Relaxed point defects in Al3O3N (R-3m)

Each is one defect in a periodic cell, named by the atoms that it adds and removes. Nearby atoms may have rearranged, and its site needn't be the most stable one. Unless it was free, the lattice is the bulk crystal's, which may come from another functional.

Al in place of one N atom (Al37N11O36, charge +4), loosely relaxed in r2SCAN:
84
Lattice="5.6169 -6.4859 -4.6515 -2.8085 8.1074 -4.6515 5.6169 6.4859 4.6515" pbc="T T T"
O 2.806 3.137 -8.147
Al 4.21 2.435 -6.964
Al 5.606 4.865 -6.961
O 1.339 3.956 -5.856
O 4.099 -0.814 -5.847
O 5.548 1.687 -5.801
O 4.23 3.948 -5.796
Al 5.583 0.003 -5.118
Al 2.794 4.836 -5.129
Al 2.021 1.169 -4.975
Al 5.596 3.231 -4.668
Al 2.832 8.074 -4.651
Al 5.614 -3.237 -4.211
Al 0.009 6.483 -4.208
Al 5.611 6.492 -4.189
O 2.764 0.09 -3.564
O 1.465 2.349 -3.567
O 4.127 -2.381 -3.541
O 7.094 -2.415 -3.535
O 6.971 2.458 -3.53
O 0.009 4.766 -3.544
O 5.647 4.802 -3.511
O 4.146 7.345 -3.497
O -1.493 7.357 -3.496
O 1.464 7.359 -3.536
O 7.119 7.356 -3.498
O 4.364 2.518 -3.448
N 8.433 4.827 -3.37
N 5.56 9.744 -3.37
N 5.605 -0.008 -3.308
N 2.798 4.862 -3.321
N -0.019 9.722 -3.23
Al 2.987 1.721 -2.704
Al 8.467 6.423 -2.496
Al 6.97 8.983 -2.502
Al 5.72 1.641 -2.351
Al 7.052 3.99 -2.42
Al 4.281 4.131 -2.37
Al 2.782 6.487 -2.354
Al 4.129 8.971 -2.421
Al 4.263 -0.888 -2.335
Al 7.012 -0.819 -2.336
Al 1.369 4.132 -2.339
Al 1.391 8.903 -2.309
N 2.803 -1.614 -1.382
N 0.008 3.232 -1.384
N 5.667 3.302 -1.352
N 2.837 8.099 -1.36
N 8.404 -1.628 -1.344
O 4.104 0.865 -1.319
O 2.791 3.119 -1.326
O 5.594 -1.538 -1.15
O 1.364 0.786 -1.212
O 6.908 0.767 -1.162
O 9.895 0.769 -1.166
O 8.426 3.343 -1.204
O 1.456 5.619 -1.155
O 4.06 5.582 -1.17
O 1.311 10.477 -1.16
O 4.285 10.475 -1.206
O 7.155 5.868 -1.081
O 5.853 8.118 -1.076
Al 8.397 1.628 -0.532
Al 5.457 6.385 -0.471
Al 2.788 11.323 -0.531
Al 2.748 1.59 -0.296
Al 8.443 4.83 -0.043
Al 2.763 4.892 0.018
Al 5.596 9.761 -0.048
Al 5.605 3.251 0.451
Al 2.822 8.099 0.451
O 5.564 1.533 1.096
O 4.106 4.083 1.108
O 7.101 4.128 1.109
O 2.8 6.405 1.149
O 4.326 8.951 1.101
N 5.596 6.471 1.32
Al 8.4 3.25 2.286
Al 6.969 5.616 2.308
Al 4.18 5.657 2.314
Al 5.542 8.091 2.305
Al 4.216 10.523 2.287
O 5.61 4.943 3.481
Al 5.609 6.482 4.606

Al in place of one N atom (Al37N11O36, charge +6), loosely relaxed in r2SCAN:
84
Lattice="5.6169 -6.4859 -4.6515 -2.8085 8.1074 -4.6515 5.6169 6.4859 4.6515" pbc="T T T"
O 2.806 3.104 -8.048
Al 4.362 2.532 -7.099
O 5.52 1.704 -5.855
O 1.352 3.907 -5.863
O 4.062 -0.773 -5.847
O 4.227 3.922 -5.843
Al 2.797 4.835 -5.158
Al 5.578 0.018 -5.136
Al 5.615 3.24 -4.707
Al 2.84 8.076 -4.67
Al 1.462 0.858 -4.399
Al 5.62 -3.218 -4.166
Al 0.023 6.472 -4.169
Al 5.606 6.501 -4.193
O 6.982 2.442 -3.561
O 4.123 -2.382 -3.518
O 7.114 -2.411 -3.523
O 2.786 0.093 -3.474
O 1.472 2.371 -3.473
O 4.419 2.548 -3.493
O -0.003 4.756 -3.522
O 5.667 4.818 -3.53
O 1.465 7.378 -3.539
O 4.153 7.353 -3.503
N 8.439 4.773 -3.4
N 2.78 4.86 -3.359
O -1.522 7.376 -3.397
O 7.153 7.372 -3.386
N 5.522 9.769 -3.402
N 5.612 -0.007 -3.328
N 0.078 9.794 -3.306
Al 3.09 1.774 -2.748
Al 7.061 3.932 -2.466
Al 8.456 6.306 -2.515
Al 4.097 8.987 -2.454
Al 6.863 9.023 -2.517
Al 5.741 1.64 -2.375
Al 4.277 4.138 -2.43
Al 2.746 6.487 -2.386
Al 4.269 -0.876 -2.327
Al 7.017 -0.811 -2.342
Al 1.373 4.122 -2.335
Al 1.428 8.923 -2.337
O 2.801 3.117 -1.361
N 5.672 3.351 -1.364
N 2.849 8.099 -1.372
N 2.821 -1.631 -1.336
N 8.421 -1.611 -1.344
O 4.123 0.88 -1.348
N 0.001 3.25 -1.335
O 5.606 -1.535 -1.164
O 1.312 0.754 -1.158
O 6.908 0.777 -1.183
O 9.899 0.753 -1.167
O 8.426 3.347 -1.216
O 3.969 5.544 -1.232
O 1.433 5.624 -1.175
O 1.319 10.482 -1.185
O 4.291 10.47 -1.219
O 7.2 5.951 -1.042
O 5.944 8.101 -1.047
Al 8.384 1.63 -0.559
Al 5.367 6.24 -0.599
Al 2.793 11.312 -0.558
Al 2.755 1.591 -0.36
Al 11.212 -0.013 -0.009
Al 8.465 4.802 -0.041
Al 2.731 4.89 0.001
Al 5.583 9.787 -0.05
Al 5.616 3.253 0.44
Al 2.844 8.097 0.435
O 5.574 1.541 1.074
O 4.145 4.146 1.092
O 7.106 4.155 1.124
O 2.841 6.41 1.133
O 4.355 8.937 1.115
N 5.685 6.515 1.23
Al 2.843 3.282 2.324
Al 8.394 3.262 2.287
Al 4.183 5.67 2.296
Al 4.227 10.502 2.289
Al 6.99 5.583 2.395
Al 5.525 8.122 2.394
O 5.598 4.952 3.481

Al in place of one N atom (Al37N11O36, charge -2), loosely relaxed in r2SCAN:
84
Lattice="5.6169 -6.4859 -4.6515 -2.8085 8.1074 -4.6515 5.6169 6.4859 4.6515" pbc="T T T"
Al 4.255 2.468 -7.185
O 4.173 -1.043 -5.778
O 5.803 1.771 -5.774
O 1.199 4.115 -5.79
O 4.434 4.173 -5.766
Al 2.831 1.614 -5.678
Al 5.418 0.113 -5.136
Al 2.806 4.652 -5.126
Al 2.81 -1.619 -4.656
Al 2.803 8.058 -4.651
Al 5.602 3.24 -4.647
Al 5.602 -3.187 -4.205
Al 0.037 6.449 -4.194
Al 5.572 6.448 -4.245
O 5.619 -4.919 -3.705
O -1.455 7.337 -3.708
O 7.061 7.32 -3.718
Al 2.798 1.618 -3.554
O 4.127 -2.423 -3.474
O 7.096 -2.38 -3.517
O 6.962 2.47 -3.474
O -0.027 4.786 -3.479
O 5.638 4.785 -3.474
O 1.478 7.335 -3.501
O 4.134 7.324 -3.52
O 2.806 9.632 -3.502
N 8.423 4.806 -3.365
N 5.565 9.741 -3.371
O 2.82 -0.198 -3.32
N 5.587 -0.004 -3.303
O 1.243 2.549 -3.332
O 4.365 2.526 -3.293
N 2.807 4.85 -3.295
N 0.058 9.772 -3.333
Al 8.416 6.429 -2.538
Al 6.975 8.935 -2.524
Al 4.223 -0.89 -2.28
Al 6.995 -0.831 -2.35
Al 5.642 1.612 -2.284
Al 7.026 4.01 -2.305
Al 9.821 4.021 -2.318
Al 1.354 4.111 -2.283
Al 4.254 4.097 -2.264
Al 2.808 6.479 -2.315
Al 1.434 8.934 -2.309
Al 4.193 8.919 -2.33
Al 5.588 11.349 -2.315
N 8.438 -1.569 -1.392
N 2.816 8.107 -1.356
N 2.791 -1.653 -1.313
N -0.024 3.24 -1.324
N 5.64 3.211 -1.28
O 5.616 -1.586 -1.15
O 6.933 0.738 -1.157
O 1.373 0.797 -1.213
O 9.892 0.78 -1.228
O 8.422 3.272 -1.183
O 5.459 8.242 -1.154
O 1.37 10.538 -1.178
O 4.252 10.506 -1.186
O 4.274 0.749 -1.133
O 2.809 3.331 -1.133
O 7.058 5.448 -1.133
O 1.446 5.657 -1.148
O 4.163 5.65 -1.149
Al 2.824 1.635 -0.465
Al 8.412 1.602 -0.523
Al 5.793 6.584 -0.503
Al 2.819 11.362 -0.517
Al 2.799 4.905 -0.018
Al 5.624 9.722 -0.011
Al 2.802 8.113 0.446
Al 5.628 3.247 0.5
O 4.143 4.116 1.138
O 2.802 6.419 1.126
O 7.095 4.075 1.181
O 4.265 8.964 1.151
N 5.647 6.507 1.319
Al 2.843 3.28 2.335
Al 7.023 5.637 2.337
Al 4.214 5.703 2.261
Al 5.586 8.132 2.326
O 5.612 4.949 3.426
Al 5.614 6.491 4.55

Al in place of one N atom (Al37N11O36, charge -4), loosely relaxed in r2SCAN:
84
Lattice="5.6169 -6.4859 -4.6515 -2.8085 8.1074 -4.6515 5.6169 6.4859 4.6515" pbc="T T T"
Al 4.291 2.483 -7.192
O 4.121 -1.06 -5.792
O 5.831 1.825 -5.841
O 1.176 4.081 -5.807
O 4.489 4.164 -5.835
O 2.837 6.457 -5.831
Al 2.916 1.657 -5.507
Al 5.268 0.221 -5.143
Al 2.833 4.507 -5.14
Al 5.688 3.29 -4.689
Al 2.855 7.983 -4.664
Al 5.591 6.461 -4.252
Al 5.621 -3.211 -4.181
Al 0.027 6.476 -4.172
O 7.054 7.325 -3.653
O 5.592 -4.929 -3.623
O -1.476 7.315 -3.625
O 4.137 -2.474 -3.462
O 7.087 -2.352 -3.51
O 7.018 2.492 -3.488
O -0.057 4.82 -3.464
O 5.684 4.838 -3.487
O 1.499 7.312 -3.494
O 4.151 7.315 -3.526
O 2.839 9.622 -3.501
O 2.793 -0.364 -3.399
O 1.11 2.614 -3.402
O 4.545 2.646 -3.437
N 5.587 9.716 -3.351
N 5.576 0.002 -3.327
Al 2.821 1.647 -3.274
N 2.81 4.849 -3.323
N 8.418 4.834 -3.347
Al 8.422 6.438 -2.42
Al 1.441 8.942 -2.396
Al 6.992 8.93 -2.409
Al 4.212 -0.885 -2.28
Al 6.978 -0.842 -2.348
Al -0.012 1.635 -2.307
Al 5.6 1.608 -2.299
Al 7.016 4.011 -2.319
Al 9.815 4.016 -2.319
Al 1.361 4.111 -2.275
Al 4.238 4.092 -2.285
Al 2.79 6.475 -2.317
Al 4.201 8.915 -2.337
Al 5.584 11.342 -2.316
N 8.443 -1.578 -1.401
N 2.824 8.119 -1.373
N 2.78 -1.663 -1.294
N -0.031 3.236 -1.303
N 5.62 3.208 -1.286
O 6.969 0.724 -1.174
O 9.858 0.769 -1.212
O 8.404 3.259 -1.168
O 1.419 5.714 -1.177
O 4.189 5.705 -1.172
O 5.485 8.253 -1.161
O 1.398 10.549 -1.226
O 4.247 10.502 -1.167
O 4.435 0.616 -1.059
O 1.19 0.686 -1.122
O 2.794 3.546 -1.069
O 7.064 5.446 -1.137
Al 2.842 1.643 -0.803
Al 8.408 1.588 -0.507
Al 5.804 6.591 -0.5
Al 2.818 11.366 -0.503
Al 11.183 -0.022 -0.045
Al 8.409 4.798 0.012
Al 2.779 4.988 -0.027
Al 5.576 9.748 0.007
Al 2.8 8.117 0.429
Al 5.591 3.223 0.498
O 4.151 4.146 1.14
O 2.801 6.435 1.125
N 2.87 1.666 1.166
O 7.058 4.01 1.195
O 4.222 8.971 1.159
N 5.633 6.503 1.315
Al 2.849 3.278 2.248
Al 4.214 5.703 2.273
Al 7.015 5.648 2.352
O 5.585 4.924 3.447

Al in place of one N atom (Al37N11O36, charge +3, atomic moments summing to 0.5 μB), loosely relaxed in r2SCAN:
84
Lattice="5.6169 -6.4859 -4.6515 -2.8085 8.1074 -4.6515 5.6169 6.4859 4.6515" pbc="T T T"
O 2.805 3.145 -8.175
Al 4.211 2.434 -7.009
O 4.085 -0.783 -5.845
O 5.544 1.689 -5.812
O 1.354 3.929 -5.85
O 4.231 3.934 -5.807
Al 2.134 1.23 -5.259
Al 5.586 0.003 -5.119
Al 2.796 4.833 -5.127
Al 2.827 -1.629 -4.65
Al 5.6 3.231 -4.666
Al -0.009 3.261 -4.657
Al 5.609 -3.222 -4.185
Al 0.018 6.474 -4.181
Al 5.59 6.486 -4.206
O 7.101 7.35 -3.561
O 4.127 -2.402 -3.506
O 7.096 -2.415 -3.528
O 6.968 2.453 -3.522
O -0.018 4.781 -3.51
O 5.647 4.804 -3.508
O -1.488 7.354 -3.527
O 1.469 7.35 -3.511
O 4.136 7.352 -3.505
O 2.761 9.646 -3.535
O 2.794 -0.096 -3.392
O 1.271 2.49 -3.408
O 4.415 2.541 -3.397
N 8.424 4.81 -3.379
N 5.543 9.754 -3.378
N 5.601 -0.01 -3.311
N 2.801 4.853 -3.317
N -0.015 9.718 -3.282
Al 2.902 1.729 -3.076
Al 8.474 6.416 -2.574
Al 6.965 8.994 -2.577
Al 7.049 3.982 -2.412
Al 2.793 6.483 -2.353
Al 4.125 8.969 -2.418
Al 8.415 -3.253 -2.332
Al 4.232 -0.873 -2.314
Al 7.007 -0.825 -2.343
Al 5.695 1.633 -2.32
Al 1.352 4.107 -2.32
Al 4.278 4.12 -2.335
Al 1.384 8.901 -2.321
N 8.4 -1.643 -1.356
N 2.833 8.099 -1.356
N 2.806 -1.659 -1.326
O 2.809 3.172 -1.3
N -0.039 3.261 -1.329
N 5.683 3.312 -1.324
O 5.601 -1.55 -1.152
O 1.352 0.779 -1.194
O 4.212 0.817 -1.232
O 6.924 0.766 -1.166
O 9.882 0.773 -1.168
O 8.415 3.368 -1.188
O 1.462 5.622 -1.155
O 4.092 5.604 -1.162
O 1.309 10.471 -1.167
O 4.294 10.452 -1.191
O 7.184 5.895 -1.072
O 5.888 8.127 -1.074
Al 8.392 1.645 -0.54
Al 2.797 11.312 -0.541
Al 2.789 1.593 -0.382
Al 5.5 6.409 -0.437
Al 5.604 -0.015 -0.02
Al 2.773 4.869 0.003
Al 5.614 3.254 0.472
Al 2.813 8.088 0.456
O 4.111 4.08 1.114
O 7.094 4.112 1.138
O 2.797 6.393 1.141
O 4.287 8.95 1.121
N 5.597 6.473 1.349
Al 8.403 3.245 2.31
Al 6.995 5.617 2.331
Al 4.179 5.656 2.31
Al 5.538 8.117 2.325
Al 4.205 10.527 2.307
O 5.608 4.93 3.479
Al 5.619 6.49 4.576

Al in place of one N atom (Al37N11O36, charge +1, atomic moments summing to 0.5 μB), loosely relaxed in r2SCAN:
84
Lattice="5.6169 -6.4859 -4.6515 -2.8085 8.1074 -4.6515 5.6169 6.4859 4.6515" pbc="T T T"
Al 3.013 -0.098 -7.34
Al 4.21 2.38 -7.046
Al 5.593 4.842 -6.977
O 4.144 -0.881 -5.848
O 5.559 1.688 -5.804
O 4.219 3.915 -5.803
O 1.298 4.031 -5.836
Al 2.251 1.266 -5.664
Al 5.576 -0.001 -5.111
Al 2.784 4.823 -5.113
Al 2.829 -1.584 -4.642
Al 0.016 3.236 -4.647
Al 5.578 3.215 -4.64
Al 2.812 8.103 -4.633
Al 5.612 -3.191 -4.181
Al 0.075 6.444 -4.198
Al 5.599 6.477 -4.197
O -1.41 7.337 -3.66
O 5.643 -4.927 -3.603
Al 2.824 1.653 -3.576
O 7.116 7.339 -3.648
O 4.133 -2.402 -3.492
O 7.086 -2.398 -3.491
O 6.936 2.46 -3.491
O -0.018 4.777 -3.49
O 5.621 4.788 -3.491
O 1.488 7.334 -3.487
O 4.146 7.343 -3.484
O 2.788 9.642 -3.483
N 8.426 4.771 -3.399
N 5.523 9.781 -3.394
O 2.834 -0.162 -3.323
N 5.598 -0.005 -3.297
O 1.25 2.544 -3.321
O 4.355 2.519 -3.343
N 2.797 4.854 -3.296
N -0.012 9.713 -3.303
Al 6.996 9.099 -2.668
Al 7.021 4.042 -2.364
Al 4.227 -0.86 -2.278
Al 7.004 -0.823 -2.327
Al 5.648 1.628 -2.28
Al 1.359 4.088 -2.276
Al 4.231 4.089 -2.279
Al 2.792 6.48 -2.318
Al 1.39 8.906 -2.318
Al 4.192 8.905 -2.321
N 2.808 -1.663 -1.316
N 8.396 -1.65 -1.347
N -0.05 3.256 -1.302
N 5.664 3.299 -1.293
N 2.791 8.097 -1.326
O 1.34 0.777 -1.185
O 6.934 0.762 -1.157
O 9.871 0.778 -1.182
O 8.397 3.376 -1.18
O 1.287 10.47 -1.156
O 4.283 10.466 -1.18
O 5.614 -1.553 -1.13
O 4.283 0.78 -1.128
O 2.802 3.311 -1.135
O 1.456 5.631 -1.134
O 4.105 5.623 -1.136
O 7.142 5.847 -1.122
O 5.601 8.156 -1.106
Al 2.791 11.301 -0.556
Al 8.388 1.659 -0.547
Al 2.803 1.615 -0.441
Al 5.529 6.466 -0.423
Al 2.784 4.853 0.016
Al 5.622 3.247 0.506
Al 2.794 8.095 0.483
O 7.095 4.117 1.149
O 4.123 4.082 1.159
O 2.796 6.39 1.158
O 4.27 8.948 1.158
N 5.605 6.479 1.365
Al 8.388 3.259 2.325
Al 7.017 5.638 2.34
Al 4.187 5.654 2.315
Al 5.569 8.122 2.34
Al 4.206 10.497 2.324
O 5.609 4.916 3.459
Al 5.628 6.491 4.545

Al in place of one N atom (Al37N11O36, charge +5, atomic moments summing to 0.4 μB), loosely relaxed in r2SCAN:
84
Lattice="5.6169 -6.4859 -4.6515 -2.8085 8.1074 -4.6515 5.6169 6.4859 4.6515" pbc="T T T"
O 2.81 3.124 -8.099
Al 4.293 2.488 -7.036
O 1.338 3.921 -5.851
O 4.07 -0.792 -5.834
O 5.541 1.699 -5.831
O 4.234 3.942 -5.823
Al 5.573 0.016 -5.125
Al 2.793 4.828 -5.147
Al 5.611 3.24 -4.69
Al 2.838 8.076 -4.663
Al 1.608 0.931 -4.597
Al 5.619 -3.233 -4.185
Al 0.012 6.481 -4.184
Al 5.613 6.501 -4.192
O 4.132 -2.383 -3.526
O 7.107 -2.411 -3.528
O 2.785 0.078 -3.495
O 1.459 2.367 -3.498
O 4.405 2.538 -3.475
O 6.984 2.461 -3.547
O -0.001 4.765 -3.53
O 5.651 4.814 -3.522
O 4.147 7.344 -3.502
O 1.465 7.371 -3.54
N 8.435 4.823 -3.378
O -1.503 7.369 -3.448
O 7.134 7.364 -3.448
N 5.557 9.745 -3.379
N 5.619 -0.004 -3.316
N 2.78 4.855 -3.347
N 0.037 9.765 -3.271
Al 3.059 1.757 -2.735
Al 8.453 6.387 -2.472
Al 6.931 8.986 -2.479
Al 5.744 1.646 -2.363
Al 7.055 3.977 -2.441
Al 4.273 4.129 -2.409
Al 2.749 6.482 -2.381
Al 4.123 8.971 -2.437
Al 4.271 -0.883 -2.33
Al 7.022 -0.814 -2.335
Al 1.366 4.124 -2.339
Al 1.415 8.918 -2.326
N 2.821 -1.63 -1.353
N 0 3.247 -1.355
N 5.668 3.325 -1.362
N 2.843 8.092 -1.369
N 8.424 -1.613 -1.347
O 4.12 0.871 -1.335
O 2.795 3.109 -1.349
O 5.607 -1.539 -1.159
O 1.336 0.763 -1.182
O 6.918 0.773 -1.172
O 9.91 0.756 -1.19
O 8.428 3.34 -1.211
O 3.984 5.544 -1.214
O 1.433 5.622 -1.166
O 1.32 10.485 -1.174
O 4.282 10.477 -1.215
O 7.142 5.875 -1.067
O 5.846 8.1 -1.068
Al 5.352 6.304 -0.555
Al 8.405 1.623 -0.541
Al 2.791 11.332 -0.541
Al 2.752 1.584 -0.333
Al 8.457 4.796 -0.04
Al 2.733 4.887 0.007
Al 5.571 9.787 -0.048
Al 5.618 3.251 0.442
Al 2.834 8.107 0.44
O 5.579 1.537 1.084
O 4.139 4.131 1.093
O 7.11 4.136 1.118
O 2.844 6.412 1.131
O 4.338 8.952 1.111
N 5.71 6.533 1.224
Al 8.405 3.249 2.287
Al 2.825 3.268 2.333
Al 4.196 5.668 2.291
Al 5.547 8.119 2.349
Al 4.218 10.525 2.29
Al 7.001 5.602 2.352
O 5.609 4.96 3.458
Al 5.604 6.479 4.626

Al in place of one N atom (Al37N11O36, charge -1, atomic moments summing to 0.5 μB), loosely relaxed in r2SCAN:
84
Lattice="5.6169 -6.4859 -4.6515 -2.8085 8.1074 -4.6515 5.6169 6.4859 4.6515" pbc="T T T"
Al 4.257 2.459 -7.188
O 4.15 -0.908 -5.804
O 5.757 1.72 -5.777
O 1.285 4.041 -5.803
O 4.375 4.152 -5.769
Al 2.802 1.618 -5.668
Al 5.56 0.04 -5.123
Al 2.808 4.786 -5.114
Al 2.815 -1.61 -4.661
Al 0.011 3.238 -4.663
Al 5.574 3.219 -4.651
Al 2.802 8.084 -4.645
Al 5.552 6.437 -4.25
Al 5.607 -3.206 -4.189
Al 0.025 6.458 -4.184
O 5.604 -4.94 -3.667
O -1.477 7.327 -3.668
O 7.044 7.308 -3.729
O 4.137 -2.417 -3.482
O 7.1 -2.387 -3.513
Al 2.781 1.609 -3.522
O 6.954 2.463 -3.479
O -0.018 4.79 -3.484
O 5.626 4.776 -3.483
O 1.474 7.338 -3.496
O 4.129 7.329 -3.519
O 2.8 9.638 -3.494
N 8.416 4.803 -3.377
N 5.555 9.745 -3.381
O 2.832 -0.198 -3.326
N 5.599 -0.01 -3.301
O 4.353 2.515 -3.295
O 1.245 2.557 -3.331
N 2.809 4.86 -3.291
N 0.052 9.765 -3.328
Al 8.334 6.423 -2.563
Al 6.917 8.866 -2.56
Al 4.23 -0.883 -2.284
Al 7.012 -0.821 -2.348
Al 5.646 1.614 -2.286
Al 7.024 4.006 -2.317
Al 1.364 4.108 -2.284
Al 4.257 4.094 -2.268
Al 9.823 4.058 -2.326
Al 2.821 6.487 -2.314
Al 1.42 8.921 -2.301
Al 4.181 8.93 -2.329
Al 5.616 11.338 -2.323
N 8.436 -1.582 -1.391
N 2.812 -1.671 -1.31
N 5.647 3.219 -1.283
N -0.034 3.271 -1.314
N 2.812 8.109 -1.346
O 6.939 0.746 -1.159
O 1.377 0.798 -1.204
O 9.896 0.785 -1.223
O 8.437 3.307 -1.181
O 7.074 5.486 -1.165
O 5.48 8.239 -1.175
O 1.344 10.516 -1.171
O 4.273 10.505 -1.184
O 5.62 -1.563 -1.142
O 4.276 0.753 -1.137
O 2.812 3.329 -1.138
O 1.471 5.647 -1.14
O 4.17 5.65 -1.146
Al 2.832 1.638 -0.459
Al 8.412 1.621 -0.533
Al 5.758 6.566 -0.501
Al 2.812 11.345 -0.529
Al 2.821 4.888 -0.007
Al 5.635 3.249 0.501
Al 2.809 8.117 0.457
O 4.147 4.109 1.143
O 2.808 6.415 1.129
O 7.105 4.081 1.172
O 4.272 8.972 1.15
N 5.652 6.509 1.322
Al 2.828 3.27 2.339
Al 7.028 5.625 2.333
Al 4.219 5.697 2.266
Al 5.575 8.143 2.327
O 5.62 4.943 3.43
Al 5.62 6.492 4.544

Al in place of one N atom (Al37N11O36, charge -3, atomic moments summing to 0.5 μB), loosely relaxed in r2SCAN:
84
Lattice="5.6169 -6.4859 -4.6515 -2.8085 8.1074 -4.6515 5.6169 6.4859 4.6515" pbc="T T T"
Al 4.33 2.426 -7.24
O 5.814 1.83 -5.858
O 4.371 4.082 -5.856
O 4.118 -1.065 -5.814
O 1.262 4.064 -5.807
Al 2.974 1.601 -5.5
Al 5.301 0.195 -5.151
Al 2.822 4.744 -5.135
Al 5.666 3.29 -4.69
Al -0.003 3.245 -4.645
Al 2.867 8.032 -4.646
Al 5.618 -3.225 -4.176
Al 0.049 6.463 -4.184
Al 5.607 6.478 -4.23
O 5.618 -4.948 -3.588
O -1.456 7.299 -3.648
O 7.084 7.316 -3.611
O 4.142 -2.464 -3.468
O 7.073 -2.355 -3.5
O 6.998 2.495 -3.488
O -0.043 4.805 -3.473
O 5.671 4.843 -3.498
O 1.504 7.324 -3.491
O 4.159 7.329 -3.514
O 2.851 9.635 -3.49
O 2.771 -0.349 -3.416
O 1.133 2.595 -3.398
O 4.517 2.662 -3.442
N 8.425 4.809 -3.365
N 5.575 0.013 -3.324
Al 2.82 1.643 -3.263
N 2.798 4.875 -3.318
N 5.611 9.712 -3.343
Al 8.492 6.41 -2.468
Al 7.012 8.922 -2.404
Al 1.449 8.956 -2.389
Al 4.203 -0.851 -2.294
Al 6.983 -0.818 -2.348
Al 5.599 1.628 -2.302
Al 7.007 4.038 -2.329
Al 9.814 3.992 -2.324
Al 1.353 4.105 -2.272
Al 4.219 4.096 -2.289
Al 2.768 6.492 -2.306
Al 4.224 8.909 -2.326
Al 5.614 11.337 -2.323
N 8.417 -1.605 -1.382
N 2.833 8.13 -1.359
N 2.8 -1.67 -1.306
N -0.037 3.219 -1.3
N 5.618 3.246 -1.288
O 5.646 -1.615 -1.164
O 6.972 0.74 -1.169
O 9.85 0.752 -1.197
O 8.386 3.275 -1.168
O 7.075 5.554 -1.165
O 1.398 5.722 -1.167
O 4.155 5.703 -1.164
O 5.547 8.212 -1.164
O 1.364 10.549 -1.223
O 4.285 10.487 -1.164
O 4.444 0.636 -1.052
O 1.187 0.674 -1.127
O 2.779 3.55 -1.078
Al 2.844 1.642 -0.801
Al 8.409 1.601 -0.501
Al 5.683 6.526 -0.49
Al 2.823 11.34 -0.518
Al 8.404 4.806 0.003
Al 2.751 4.976 -0.014
Al 2.79 8.12 0.446
Al 5.582 3.231 0.5
O 4.13 4.138 1.145
O 2.787 6.43 1.138
N 2.877 1.665 1.158
O 7.062 4.012 1.185
O 4.236 8.953 1.157
N 5.614 6.483 1.318
Al 2.813 3.262 2.249
Al 7.008 5.633 2.348
Al 4.201 5.68 2.286
Al 5.602 8.105 2.343
O 5.58 4.906 3.449
Al 5.562 6.457 4.599
